Relaxed structures: amorphous SiO2/HfO2 with an oxide layer of 75% Na and 25% La

Each slab has the added oxide between SiO2 below and HfO2 above. Learned potentials melted, quenched and relaxed it. DFT then relaxed only its middle, for up to 12 steps.

A slab (Hf24La2Na6O102Si24), relaxed in r2SCAN:
158
Lattice="10.5 0 0 0 10.5 0 0 0 28" pbc="T T F"
O 4.412 6.795 5.058
O 7.144 5.593 5.159
O 6.762 8.245 5.197
O 9.366 8.758 5.206
O 7.743 0.365 5.391
O 1.712 7.989 5.388
O 9.973 4.476 5.64
O 1.966 5.513 5.593
Si 6.051 6.814 5.572
Si 2.872 6.86 5.778
Si 7.913 9.271 5.786
O 7.751 3.126 5.936
Si 8.308 4.665 5.962
Si 0.274 8.526 6.025
O 5.55 1.588 6.067
Si 7.18 1.645 6.266
Si 0.908 4.649 6.499
O 0.64 10.018 6.517
O 3.124 0.401 6.618
O 1.903 3.441 7.022
Si 4.538 0.977 7.185
O 5.881 6.712 7.184
O 10.245 7.582 7.225
O 8.402 5.485 7.36
O 3.268 7.054 7.356
O 7.734 9.245 7.435
Si 1.796 0.036 7.488
O 4.245 4.676 7.56
O 7.498 1.3 7.844
O 0.429 5.288 7.932
Si 4.544 6.226 7.942
Si 3.195 3.532 8.034
Si 9.655 6.299 8.01
O 5.365 10.351 8.035
O 4.045 2.17 8.143
O 1.057 1.199 8.382
Si 6.973 10.341 8.393
O 2.264 9.379 8.533
O 9.2 6.853 9.414
O 4.776 6.302 9.54
O 2.783 3.881 9.564
Na 5.823 2.396 9.819
Si 0.391 1.276 9.882
O 7.252 10.162 9.938
O 9.438 1.94 9.998
Si 1.804 9.336 10.152
O 0.453 10.223 10.344
O 9.327 4.497 10.583
Si 8.823 6.005 10.73
O 1.375 7.902 10.786
O 3.918 1.947 10.905
O 1.34 2.106 10.874
Na 2.719 5.89 10.885
O 7.2 6.013 10.881
Si 5.671 6.613 10.916
O 5.777 8.218 10.865
Si 2.668 3.014 10.989
O 3.053 9.931 11.005
O 7.256 2.997 11.222
Si 8.864 2.993 11.163
Si 6.58 9.533 11.299
O 5.496 0.127 11.793
Si 3.923 0.57 11.803
O 9.602 6.807 11.892
O 2.618 3.958 12.222
O 4.927 5.986 12.159
Si 0.619 7.436 12.244
O 7.69 9.316 12.414
O 9.358 2.777 12.65
O 1.596 6.348 12.807
La 6.955 4.419 13.245
O 3.381 0.86 13.257
Na 7.605 1.099 13.267
O 0.119 8.579 13.264
Na 0.821 2.91 13.791
Hf 8.613 8.17 13.839
O 5.027 3.505 13.937
O 7.657 6.529 13.879
La 3.341 5.448 14.119
Na 1.68 9.829 14.349
Na 4.938 8.964 14.837
O 5.679 0.657 14.985
Hf 4.114 1.995 14.95
O 2.982 7.671 15.139
O 8.657 1.031 15.217
O 8.033 3.659 15.23
O 2.669 3.602 15.318
O 7.778 9.027 15.316
O 2.435 0.896 15.731
Si 8.941 2.447 15.939
O 10.467 2.895 16.152
Hf 7.074 0.324 16.441
O 5.247 2.661 16.627
O 5.61 5.607 16.561
O 0.924 9.546 16.617
O 1.263 5.78 16.747
O 9.711 7.598 16.691
Hf 1.958 7.72 16.794
O 5.935 9.034 16.822
Hf 6.904 4.11 16.951
Hf 1.638 3.741 17.133
Si 1.937 0.389 17.257
O 7.936 2.232 17.252
Hf 7.674 7.734 17.278
O 8.224 5.518 17.471
O 3.108 9.811 17.673
O 8.246 9.767 17.748
O 2.592 1.925 17.878
O 3.565 7.373 17.988
O 3.398 4.285 18.2
Hf 10.066 6.035 18.268
Hf 10.084 9.225 18.28
Hf 4.457 2.436 18.43
Hf 4.694 5.809 18.355
Hf 4.78 9.16 18.391
O 0.839 0.374 18.607
O 5.595 0.614 18.561
O 0.562 4.261 18.746
O 5.973 4.03 18.799
O 6.064 7.461 18.804
O 0.905 7.625 18.76
O 8.786 7.598 18.941
O 10.102 2.337 20.439
O 10.101 5.835 20.439
O 10.101 9.336 20.439
O 4.848 2.338 20.463
O 4.847 5.837 20.462
O 4.847 9.337 20.463
O 2.13 2.33 20.649
O 7.375 2.339 20.647
O 2.129 5.832 20.646
O 7.374 5.837 20.648
O 2.13 9.332 20.649
O 7.372 9.338 20.649
Hf 1.016 0.582 20.927
Hf 6.26 0.588 20.944
Hf 1.016 4.081 20.924
Hf 6.26 4.087 20.945
Hf 1.015 7.582 20.925
Hf 6.26 7.586 20.945
Hf 3.595 2.331 22.046
Hf 8.852 2.336 22.027
Hf 3.594 5.831 22.044
Hf 8.852 5.835 22.027
Hf 3.596 9.331 22.046
Hf 8.851 9.336 22.027
O 4.891 0.585 22.419
O 10.143 0.586 22.395
O 4.891 4.085 22.421
O 10.146 4.083 22.395
O 4.891 7.583 22.42
O 10.145 7.587 22.394
O 2.447 0.581 22.467
O 7.704 0.589 22.462
O 2.448 4.081 22.462
O 7.706 4.088 22.463
O 2.447 7.581 22.463
O 7.705 7.586 22.461

A slab (Hf24La2Na6O102Si24), relaxed in r2SCAN:
158
Lattice="10.5 0 0 0 10.5 0 0 0 28" pbc="T T F"
O 4.008 6.889 5.015
O 1.86 5.415 5.141
O 0.987 2.714 5.153
O 1.375 8.033 5.198
O 0.278 0.039 5.345
O 5.607 4.732 5.385
O 6.736 7.254 5.399
Si 2.464 6.873 5.611
O 9.162 8.438 5.553
O 5.872 1.86 5.736
Si 5.41 6.345 5.709
Si 0.933 4.253 5.774
O 9.908 4.815 5.88
Si 0.179 8.973 5.851
Si 1.073 1.298 6.004
O 6.916 9.828 5.998
O 2.594 0.757 6.225
Si 6.163 3.413 6.202
O 7.766 3.491 6.221
Si 7.649 8.38 6.19
Si 6.219 0.589 6.733
Si 8.824 4.387 7.02
O 2.664 7.051 7.231
O 1.383 4.031 7.304
O 5.21 6.527 7.307
O 4.829 0.07 7.429
O 0.377 8.959 7.45
O 0.527 1.597 7.534
Si 3.307 0.58 7.68
O 5.564 3.476 7.703
O 8.032 5.595 7.7
O 7.292 1.156 7.845
O 7.77 8.082 7.801
Si 3.836 6.4 8.158
O 3.392 2.081 8.303
Si 0.557 3.048 8.283
O 9.531 3.603 8.26
O 3.46 4.846 8.281
Si 4.21 3.451 8.566
O 2.446 10.055 8.643
Si 7.85 6.787 8.81
Si 0.829 9.749 8.844
Si 7.67 0.554 9.358
O 3.849 7.241 9.507
O 0.336 0.573 9.591
O 1.013 3.154 9.795
Na 0.694 6.333 9.752
O 6.489 6.923 9.795
O 8.568 9.764 9.839
O 9.012 6.569 9.863
O 6.222 0.315 10.068
O 8.422 1.827 10.059
O 4.683 3.437 10.122
O 0.532 8.711 10.107
Si 5.076 7.052 10.581
O 7.008 4.123 10.694
Na 2.94 9.57 10.909
Si 9.679 9.315 11.041
Hf 0.185 1.862 11.148
Si 7.845 2.846 11.217
O 4.75 5.696 11.366
Si 5.395 4.138 11.522
O 4.77 8.374 11.479
Si 5.875 0.666 11.609
O 4.258 0.882 11.664
O 10.096 0.099 11.963
O 6.712 1.984 12.031
O 9.246 3.15 11.955
La 8.227 6.066 12.141
O 9.258 8.181 12.07
O 1.855 1.937 12.236
O 4.181 3.383 12.535
Si 3.436 1.953 12.637
O 6.358 10.046 12.659
O 6.276 4.541 12.944
Si 5.552 8.657 12.939
O 6.443 7.365 13.09
O 2.225 5.548 13.712
O 9.9 5.595 13.72
O 3.492 1.317 14.116
O 4.432 8.951 14.067
La 4.569 5.533 14.217
Na 10.116 8.318 14.215
Si 0.837 5.467 14.505
Na 1.186 1.9 14.617
Na 8.182 4.898 15.339
O 0.831 4.053 15.422
Hf 3.631 10.275 15.444
O 6.349 6.224 15.529
O 0.77 6.781 15.528
O 1.685 10.283 15.683
O 4.374 1.105 16.732
O 4.126 5.524 16.814
O 4.31 8.779 16.878
O 9.801 8.832 17.07
O 10.374 1.723 17.215
O 9.594 5.23 17.155
Hf 5.694 6.945 17.175
Na 6.097 10.315 17.244
Hf 0.644 3.725 17.411
Hf 0.343 6.975 17.442
Hf 0.747 10.284 17.492
O 7.048 8.361 17.597
O 2.475 3.139 17.955
O 7.729 3.226 18.134
O 1.655 8.388 18.067
O 1.546 5.497 18.174
O 6.712 5.835 18.436
O 7.665 0.246 18.549
O 2.345 0.264 18.561
Hf 3.821 1.694 18.573
Hf 3.494 5.02 18.574
Hf 8.856 1.757 18.719
Hf 3.479 8.895 18.732
Hf 8.52 8.92 18.696
Hf 8.388 5.013 18.763
O 4.317 7.003 19.083
O 9.569 7.012 19.126
O 4.687 3.456 19.206
O 10.074 3.515 19.224
O 4.77 10.44 19.235
O 10.08 10.423 19.218
O 8.723 1.724 20.841
O 8.727 5.226 20.838
O 8.723 8.735 20.838
O 3.473 1.721 20.852
O 3.473 5.22 20.853
O 3.469 8.728 20.853
O 0.755 1.725 21.044
O 6.001 1.722 21.047
O 0.755 5.222 21.04
O 6.001 5.225 21.039
O 0.752 8.726 21.046
O 5.999 8.725 21.04
Hf 4.887 3.473 21.333
Hf 10.14 3.473 21.323
Hf 4.886 6.974 21.333
Hf 10.142 6.974 21.322
Hf 4.884 10.474 21.336
Hf 10.138 10.477 21.326
Hf 2.224 1.721 22.438
Hf 7.478 1.723 22.429
Hf 2.223 5.22 22.436
Hf 7.477 5.225 22.423
Hf 2.222 8.723 22.439
Hf 7.476 8.725 22.425
O 3.521 3.469 22.809
O 8.771 3.475 22.794
O 3.521 6.972 22.809
O 8.774 6.977 22.791
O 3.52 10.473 22.814
O 8.772 10.477 22.802
O 1.076 3.474 22.86
O 6.332 3.477 22.854
O 1.079 6.971 22.854
O 6.332 6.976 22.853
O 1.077 10.475 22.86
O 6.33 10.472 22.858

A slab (Hf24La2Na6O102Si24), relaxed in r2SCAN:
158
Lattice="10.5 0 0 0 10.5 0 0 0 28" pbc="T T F"
O 7.545 0.778 5.08
O 10.329 0.141 5.196
O 1.851 8.677 5.308
O 4.796 1.503 5.424
O 2.401 5.958 5.526
O 2.276 0.732 5.574
O 6.737 3.185 5.592
Si 8.825 0.057 5.809
Si 6.364 1.635 5.837
O 4.416 7.71 5.809
O 8.548 8.969 5.804
Si 1.202 10.078 5.902
O 6.147 5.694 6.004
Si 2.773 7.508 5.962
O 2.776 3.269 6.084
Si 3.366 1.736 6.191
O 0.393 4.509 6.54
Si 2.027 4.667 6.494
Si 6.69 4.343 6.705
O 9.346 6.672 6.745
Si 5.548 6.995 6.766
Si 8.456 7.984 7.07
O 8.212 4.478 7.248
O 8.913 0.657 7.341
O 6.854 7.806 7.278
O 6.475 1.238 7.42
Si 9.656 5.201 7.356
O 0.888 9.844 7.492
O 2.497 7.604 7.561
O 3.584 1.217 7.707
O 5.593 3.934 7.847
O 2.55 5.073 7.982
O 4.798 6.534 8.126
Si 7.773 1.135 8.403
O 9.142 8.653 8.374
Si 3.217 6.475 8.472
Si 0.05 9.358 8.794
O 10.115 5.268 8.903
O 7.681 2.643 9.002
Si 6.161 3.286 9.23
Si 3.754 1.334 9.346
O 7.535 0.204 9.677
O 5.069 2.215 9.698
O 0.903 8.275 9.661
O 10.265 0.069 9.825
O 3.037 6.606 10.039
O 2.486 1.975 10.1
O 4.071 10.401 10.072
O 6.414 4.359 10.411
Si 10.216 4.911 10.486
O 0.864 3.827 10.713
O 8.885 4.275 11.102
Si 7.38 0.633 11.242
O 10.432 6.374 11.235
Si 0.74 7.775 11.187
Si 1.674 2.579 11.405
Si 10.232 0.064 11.457
Si 3.483 7.021 11.545
O 4.552 8.267 11.477
Si 4.615 9.9 11.531
O 7.229 2.181 11.615
Si 7.427 3.802 11.628
Na 6.219 6.3 11.797
O 6.203 10.203 11.786
O 0.632 1.321 11.883
O 8.72 0.181 12.02
O 0.079 9.044 11.99
O 2.059 7.588 12.125
O 4.158 5.876 12.348
O 2.368 3.027 12.734
O 3.87 0.019 12.792
O 7.033 4.472 12.979
O 4.82 2.204 14.149
Na 0.972 1.559 14.22
La 3.95 4.387 14.223
Si 4.278 0.701 14.309
Na 7.659 10.206 14.338
Na 7.689 5.843 14.542
La 0.805 7.591 14.784
Na 6.949 2.937 14.928
O 9.683 0.396 15.036
O 2.81 0.466 15.039
O 5.499 10.331 14.975
O 2.438 6.087 15.135
O 9.693 6.225 15.084
O 5.643 5.68 15.154
Na 4.653 7.905 15.205
O 7.534 1.519 16.701
O 4.021 4.189 16.817
O 7.739 4.266 16.789
O 7.663 9.475 16.817
Hf 9.278 0.257 16.904
O 0.683 4.383 16.916
O 7.654 6.788 16.873
O 0.773 9.68 16.865
O 4.273 1.448 17.005
O 0.743 6.961 16.963
O 4.171 9.377 16.983
Hf 2.619 0.197 17.097
Hf 5.951 5.636 17.148
Hf 9.446 5.707 17.099
O 4.195 6.728 17.083
Hf 5.935 0.295 17.203
Hf 2.437 5.678 17.227
O 2.135 1.861 18.144
O 9.619 1.909 18.085
Hf 7.706 2.944 18.319
Hf 4.197 2.95 18.387
Hf 7.698 8.182 18.435
Hf 0.654 3.169 18.491
Hf 0.683 8.341 18.49
O 9.456 7.099 18.625
Hf 4.203 8.118 18.553
O 6.008 1.824 18.664
O 5.992 7.072 18.73
O 5.899 4.308 18.787
O 2.393 7.099 18.759
O 9.436 9.636 18.839
O 2.464 4.34 18.918
O 9.382 4.368 18.885
O 2.447 9.647 18.919
O 5.968 9.612 18.885
O 0.684 3.226 20.571
O 4.186 3.226 20.568
O 7.688 3.228 20.566
O 0.678 8.477 20.563
O 4.187 8.476 20.563
O 7.697 8.478 20.563
O 0.685 0.504 20.758
O 4.186 0.501 20.759
O 7.688 0.504 20.755
O 0.683 5.752 20.759
O 4.184 5.751 20.76
O 7.685 5.753 20.755
Hf 2.433 9.89 21.047
Hf 5.938 9.889 21.045
Hf 9.436 9.885 21.049
Hf 2.432 4.636 21.053
Hf 5.936 4.637 21.05
Hf 9.433 4.635 21.051
Hf 4.186 1.973 22.15
Hf 7.688 1.971 22.149
Hf 0.682 7.224 22.148
Hf 4.185 7.223 22.147
Hf 7.687 7.223 22.146
Hf 0.685 1.97 22.153
O 2.435 3.266 22.526
O 5.937 3.265 22.521
O 9.431 3.263 22.525
O 2.431 8.516 22.515
O 5.938 8.516 22.515
O 9.436 8.515 22.526
O 2.435 0.824 22.574
O 5.937 0.824 22.573
O 9.435 0.82 22.576
O 2.434 6.077 22.575
O 5.936 6.075 22.574
O 9.432 6.072 22.576

A slab (Hf24La2Na6O102Si24), relaxed in r2SCAN:
158
Lattice="10.5 0 0 0 10.5 0 0 0 28" pbc="T T F"
O 6.318 6.711 5.231
O 3.939 5.173 5.254
O 8.316 8.392 5.41
O 1.421 1.264 5.485
O 1.202 4.577 5.549
O 9.181 1.003 5.551
O 3.978 0.631 5.686
O 8.992 4.563 5.748
O 5.67 9.144 5.718
O 0.269 9.429 5.686
O 10.44 6.802 5.757
O 6.534 1.057 5.91
Si 5.37 5.598 5.923
Si 6.825 8.054 5.992
Si 0.126 0.5 6.068
O 6.305 4.277 6.079
Si 2.709 4.539 6.142
Si 9.786 8.22 6.116
Si 10.389 5.257 6.23
Si 5.329 0.082 6.36
Si 2.78 1.459 6.354
O 3.137 3.019 6.439
Si 7.97 1.132 6.633
Si 7.769 4.099 6.737
O 8.038 2.604 7.268
O 4.993 6.322 7.323
O 2.613 5.385 7.526
O 7.034 8.044 7.621
O 0.086 0.824 7.681
O 9.595 8.329 7.731
O 8.042 10.459 7.744
O 2.591 0.856 7.855
O 10.423 5.112 7.865
O 5.168 0.045 7.983
O 7.86 4.992 8.087
Si 8.206 8.943 8.31
Si 3.793 6.082 8.367
Si 1.27 0.757 8.782
Si 9.235 4.966 8.957
O 3.331 7.499 8.989
Si 4.99 0.268 9.573
Na 7.16 3.028 9.637
O 9.332 3.455 9.598
O 4.243 5.136 9.604
O 1.313 9.858 9.557
O 1.078 2.013 9.747
O 8.172 9.001 9.889
O 9.072 6.015 10.149
O 4.742 9.346 10.232
O 6.26 1.046 10.318
O 3.919 1.314 10.276
Si 3.908 7.997 10.439
Si 0.013 2.905 10.609
O 5.332 3.478 10.883
Si 1.237 9.189 11.018
Si 5.091 5.26 11.105
O 4.904 6.981 11.12
O 10.437 8.208 11.084
Na 2.82 3.452 11.188
O 6.755 5.341 11.208
Si 5.163 1.947 11.26
O 0.732 4.125 11.265
O 2.551 8.303 11.33
Si 8.865 8.671 11.309
Si 8.211 5.904 11.606
O 9.833 1.897 11.705
Na 0.802 6.189 11.955
O 8.069 7.494 12.03
O 8.896 10.007 12.198
O 1.006 10.293 12.161
O 4.136 5.048 12.427
Si 10.099 0.545 12.605
O 9.035 5.128 12.692
O 5.057 1.666 12.8
O 2.083 2.33 13.197
O 1.865 5.342 13.734
La 0.177 3.614 13.867
Si 3.458 5.391 13.944
O 10.154 0.844 14.133
Hf 3.598 1.993 14.245
Na 5.115 8.774 14.22
O 4.012 6.777 14.607
Na 1.704 9.353 14.621
O 3.736 0.076 14.726
O 4.051 4.018 14.732
Na 6.728 4.536 14.836
O 8.689 3.339 15.09
La 9.265 0.255 16.302
O 2.772 2.078 16.277
O 0.087 8.771 16.439
O 7.924 8.751 16.412
O 5.263 2.007 16.481
O 2.739 8.892 16.541
O 5.236 8.953 16.534
O 0.035 2.303 16.575
O 5.282 5.431 16.648
O 2.736 5.453 16.623
O 10.488 5.548 16.561
O 7.957 5.648 16.571
Hf 3.916 0.125 16.78
Hf 3.899 7.163 16.835
Hf 3.913 3.79 16.918
Hf 9.215 3.946 16.868
Hf 9.155 7.265 17.01
O 7.575 0.399 17.887
O 7.615 3.564 18.034
Hf 6.602 9.004 18.02
Hf 1.286 1.999 18.095
Hf 1.338 5.483 18.126
Hf 6.581 5.531 18.133
Hf 1.316 8.979 18.08
O 2.438 0.281 18.16
Hf 6.369 1.955 18.161
O 2.444 3.679 18.343
O 2.456 7.225 18.35
O 5.127 0.211 18.545
O 10.459 0.226 18.482
O 5.189 7.228 18.504
O 7.727 7.288 18.479
O 5.136 3.735 18.595
O 10.418 3.813 18.62
O 10.431 7.259 18.592
O 1.065 1.986 20.23
O 6.315 1.986 20.233
O 1.065 5.495 20.228
O 6.315 5.492 20.232
O 1.067 8.993 20.23
O 6.316 8.992 20.232
O 3.788 1.996 20.426
O 9.037 1.997 20.426
O 3.788 5.495 20.427
O 9.036 5.496 20.424
O 3.788 8.995 20.425
O 9.039 8.994 20.425
Hf 4.903 0.245 20.715
Hf 10.153 0.245 20.713
Hf 4.902 3.746 20.719
Hf 10.151 3.747 20.715
Hf 4.903 7.247 20.716
Hf 10.153 7.245 20.713
Hf 2.317 1.992 21.815
Hf 7.568 1.993 21.817
Hf 2.316 5.494 21.814
Hf 7.568 5.494 21.817
Hf 2.317 8.994 21.814
Hf 7.569 8.993 21.816
O 1.024 0.245 22.186
O 3.465 0.244 22.239
O 6.275 0.246 22.188
O 8.716 0.244 22.239
O 1.025 3.746 22.184
O 3.465 3.744 22.242
O 6.274 3.744 22.19
O 8.716 3.746 22.242
O 1.024 7.247 22.186
O 3.465 7.244 22.24
O 6.274 7.248 22.188
O 8.716 7.243 22.241

A slab (Hf24La2Na6O102Si24), relaxed in r2SCAN:
158
Lattice="10.5 0 0 0 10.5 0 0 0 29" pbc="T T F"
O 1.486 5.811 5.405
O 1.448 0.438 5.699
O 2.027 2.975 5.661
O 0.643 8.482 5.762
O 9.312 0.175 6.08
O 3.98 1.221 6.076
Si 1.259 4.335 6.119
O 6.756 0.891 6.242
O 10.128 4.132 6.158
Si 1.515 7.2 6.314
O 5.111 9.277 6.323
Si 0.287 9.986 6.321
Si 2.407 1.551 6.395
O 3.102 7.544 6.528
Si 5.26 0.381 6.647
Si 8.188 0.898 7.054
Si 4.492 8.036 7.206
O 7.865 5.227 7.335
O 8.543 2.497 7.381
Si 9.067 4.085 7.413
O 5.612 6.841 7.402
O 1.867 4.511 7.622
O 0.76 6.857 7.72
O 0.387 9.993 7.944
O 2.063 1.444 8.025
O 5.217 0.581 8.248
Si 6.961 6.324 8.2
O 8.077 10.421 8.399
Si 0.943 5.465 8.541
O 7.754 7.709 8.633
O 10.018 4.666 8.664
O 4.125 8.691 8.663
Si 0.948 0.635 8.945
O 10.201 1.618 9.4
Si 7.774 9.166 9.369
Si 4.861 9.972 9.356
O 6.602 5.478 9.542
O 1.823 5.728 9.868
O 6.255 9.37 9.949
O 8.046 3.287 10.14
O 1.523 0.104 10.329
Si 9.259 2.242 10.597
Si 7.353 4.63 10.715
O 8.653 9.102 10.715
O 4.053 10.354 10.665
O 4.317 6.746 10.808
Si 3.068 5.765 10.954
O 3.689 4.234 11.073
O 8.488 1.082 11.403
O 8.341 5.741 11.367
Si 2.622 10.094 11.362
O 10.229 3.158 11.481
O 0.01 7.276 11.834
O 2.261 8.636 11.818
O 6.218 4.365 11.873
La 6.187 7.482 11.958
Si 8.562 10.085 12.088
Si 4.718 3.793 12.232
O 4.798 2.178 12.427
O 2.333 6.137 12.364
Si 9.335 6.398 12.521
Si 1.442 7.461 12.608
O 2.719 0.515 12.692
O 7.15 9.64 12.8
O 1.708 3.481 13.008
Si 0.076 3.642 12.993
O 9.803 9.997 13.066
O 10.134 5.192 13.25
Si 3.96 1.253 13.476
O 8.403 7.207 13.517
Na 0.799 1.075 13.644
O 4.149 4.385 13.667
O 5.432 7.761 13.99
O 9.898 2.813 14.126
O 1.284 7.794 14.162
O 4.766 0.134 14.271
Si 2.736 3.671 14.269
O 3.257 2.158 14.592
Hf 6.261 9.442 14.727
Na 2.95 9.138 14.931
La 9.956 8.891 15.214
Na 4.47 6.031 15.461
O 7.816 10.432 15.471
O 1.053 0.051 15.592
O 2.081 4.305 15.552
Na 10.03 4.931 15.578
Na 9.511 1.561 15.701
O 6.092 8.853 16.723
O 5.9 5.737 17.212
O 8.597 5.824 17.227
O 0.563 2.176 17.282
O 3.175 8.92 17.284
O 8.262 1.861 17.445
O 3.1 1.982 17.415
Na 7.231 3.9 17.405
O 0.708 5.576 17.4
O 0.655 8.749 17.362
O 8.567 8.858 17.396
Hf 1.707 0.364 17.457
O 3.238 5.606 17.488
Hf 7.391 0.085 17.558
Hf 1.88 3.807 17.663
Hf 7.158 7.2 17.709
Hf 1.869 7.196 17.92
O 5.566 0.37 18.421
O 5.535 3.594 18.754
Hf 4.677 5.451 18.849
Hf 4.42 9.06 18.844
O 0.327 0.274 18.94
Hf 9.686 2.146 18.905
Hf 9.721 5.489 18.916
Hf 4.377 2.032 18.963
Hf 9.844 8.935 18.994
O 0.438 3.795 19.13
O 5.671 7.416 19.09
O 8.331 0.093 19.369
O 3.131 0.172 19.366
O 3.098 3.764 19.367
O 8.458 3.813 19.389
O 0.446 7.207 19.352
O 8.366 7.233 19.405
O 3.167 7.356 19.425
O 4.292 1.998 21.049
O 9.539 2.008 21.037
O 4.296 5.501 21.047
O 9.541 5.505 21.041
O 9.543 9.002 21.042
O 4.296 8.993 21.052
O 1.765 1.993 21.233
O 7.012 2.008 21.241
O 1.766 5.493 21.235
O 7.014 5.51 21.246
O 1.77 8.992 21.24
O 7.014 9.005 21.244
Hf 2.882 0.244 21.531
Hf 8.127 0.257 21.524
Hf 2.882 3.745 21.526
Hf 8.127 3.758 21.526
Hf 2.884 7.241 21.53
Hf 8.129 7.257 21.53
Hf 0.292 1.996 22.621
Hf 5.543 2.003 22.635
Hf 0.293 5.494 22.624
Hf 5.543 5.503 22.637
Hf 0.294 8.994 22.625
Hf 5.545 9.001 22.639
O 1.437 0.243 23.049
O 4.246 0.25 23.01
O 9.496 0.257 22.995
O 1.441 3.742 23.048
O 4.249 3.753 23.004
O 9.5 3.753 22.997
O 1.438 7.241 23.049
O 4.246 7.245 23.012
O 9.498 7.251 23.003
O 6.689 0.254 23.054
O 6.692 3.754 23.057
O 6.691 7.257 23.062

A slab (Hf24La2Na6O102Si24), relaxed in r2SCAN:
158
Lattice="10.5 0 0 0 10.5 0 0 0 28" pbc="T T F"
O 3.78 10.468 5.007
O 1.109 0.936 5.086
O 9.047 0.356 5.296
O 6.567 9.819 5.266
O 8.426 7.992 5.424
Si 2.573 0.771 5.767
Si 8.095 9.594 5.798
Si 10.237 1.318 5.921
O 10.096 2.97 5.931
O 6.473 6.124 5.923
Si 5.128 10.182 5.931
O 3.135 2.263 6.105
O 8.878 5.301 6.17
Si 7.968 6.648 6.28
O 5.051 3.951 6.45
O 5.435 1.147 6.613
O 4.681 8.892 6.816
Si 4.541 2.48 6.901
Si 9.962 4.317 6.893
Si 5.628 5.337 7.073
O 0.673 5.413 7.173
O 2.347 10.496 7.202
O 8.275 9.634 7.411
O 10.433 0.871 7.475
O 2.32 7.533 7.591
O 4.578 6.407 7.681
O 7.896 7.128 7.849
Si 3.906 7.888 7.83
Si 0.96 6.769 8.066
O 10.276 7.886 8.054
Si 1.273 0.52 8.306
O 9.624 3.639 8.34
O 6.603 4.826 8.272
Si 8.754 8.41 8.363
O 4.354 2.448 8.508
O 1.83 1.982 8.849
O 4.076 8.734 9.169
Na 5.355 0.363 9.408
Si 3.073 2.781 9.496
O 2.94 4.384 9.553
O 1.245 6.337 9.596
O 1.177 10.085 9.632
Si 6.909 5.253 9.797
O 8.151 8.767 9.835
Si 9.24 3.618 9.907
O 8.166 2.397 10.147
O 8.464 5.035 10.144
O 6.482 6.774 10.05
Si 2.433 5.647 10.454
O 3.663 6.702 10.743
Si 4.078 8.273 10.728
O 0.038 3.537 10.841
Si 7.032 8.075 10.814
O 3.456 2.2 10.939
O 6.052 4.385 10.86
O 5.593 8.838 11.087
Si 1.361 9.623 11.263
O 5.871 1.449 11.37
Si 7.517 1.731 11.51
O 2.981 9.185 11.453
O 0.379 8.454 11.696
O 8.268 0.431 11.933
O 1.878 5.153 11.866
Si 4.493 1.986 12.171
O 7.717 7.729 12.224
Si 0.579 4.189 12.282
O 1.142 0.29 12.353
Si 6.354 4.124 12.437
O 7.526 2.984 12.6
O 4.985 3.383 12.935
O 10.003 5.011 13.064
O 1.176 2.991 13.17
O 3.855 1.071 13.288
O 6.724 5.414 13.286
Na 0.842 6.8 13.384
La 9.428 9.563 13.388
Si 6.91 7.049 13.537
O 5.497 7.659 13.733
Na 4.058 9.27 13.791
Hf 1.687 1.309 14.104
Na 9.309 3.096 14.065
Na 4.383 5.935 14.601
O 2.688 7.256 14.653
O 8.023 7.275 14.679
O 10.285 0.825 14.769
Na 6.044 1.719 14.862
O 7.674 10.389 14.9
O 2.367 10.204 15.217
O 0.061 8.099 15.377
O 2.589 2.302 15.687
O 7.937 2.701 15.815
Hf 2.048 8.339 15.994
Hf 8.684 0.715 16.275
Hf 8.887 7.372 16.418
O 4.775 5.085 16.669
O 4.853 1.995 16.825
O 9.672 5.536 16.905
O 3.974 9.211 16.869
Hf 3.238 0.596 16.986
O 10.052 2.229 17.035
Hf 3.426 3.643 17.09
O 9.034 9.242 17.239
Hf 8.743 3.76 17.271
O 7.119 6.858 17.475
O 1.919 4.796 17.557
O 7.266 0.828 17.827
O 1.385 7.568 17.838
O 1.441 10.426 17.78
La 5.905 9.015 18.164
O 2.558 2.159 18.27
Hf 5.746 5.575 18.345
O 7.124 3.858 18.388
Hf 5.906 2.055 18.544
Hf 0.555 5.754 18.506
Hf 0.662 1.89 18.607
Hf 0.112 9.102 18.576
O 4.57 3.811 18.945
O 4.635 0.447 18.955
O 10.062 3.836 18.987
O 4.753 7.172 19.012
O 9.698 7.3 19.036
O 9.848 0.409 19.119
O 0.567 2.078 20.661
O 5.819 2.079 20.667
O 0.57 5.574 20.659
O 5.819 5.58 20.667
O 0.569 9.076 20.661
O 5.822 9.075 20.665
O 3.294 2.081 20.863
O 8.54 2.08 20.855
O 3.292 5.582 20.861
O 8.542 5.582 20.854
O 3.292 9.083 20.863
O 8.544 9.079 20.855
Hf 9.657 0.331 21.143
Hf 9.656 3.83 21.141
Hf 9.658 7.33 21.142
Hf 4.408 0.331 21.154
Hf 4.408 3.833 21.152
Hf 4.406 7.333 21.153
Hf 1.821 2.08 22.247
Hf 7.074 2.078 22.249
Hf 1.82 5.578 22.247
Hf 7.075 5.58 22.248
Hf 1.819 9.079 22.249
Hf 7.076 9.077 22.249
O 0.528 0.33 22.616
O 5.782 0.329 22.624
O 0.527 3.831 22.615
O 5.78 3.833 22.624
O 0.526 7.33 22.616
O 5.78 7.335 22.623
O 2.967 0.331 22.678
O 8.223 0.329 22.67
O 2.968 3.831 22.675
O 8.221 3.83 22.667
O 2.966 7.331 22.676
O 8.223 7.329 22.672
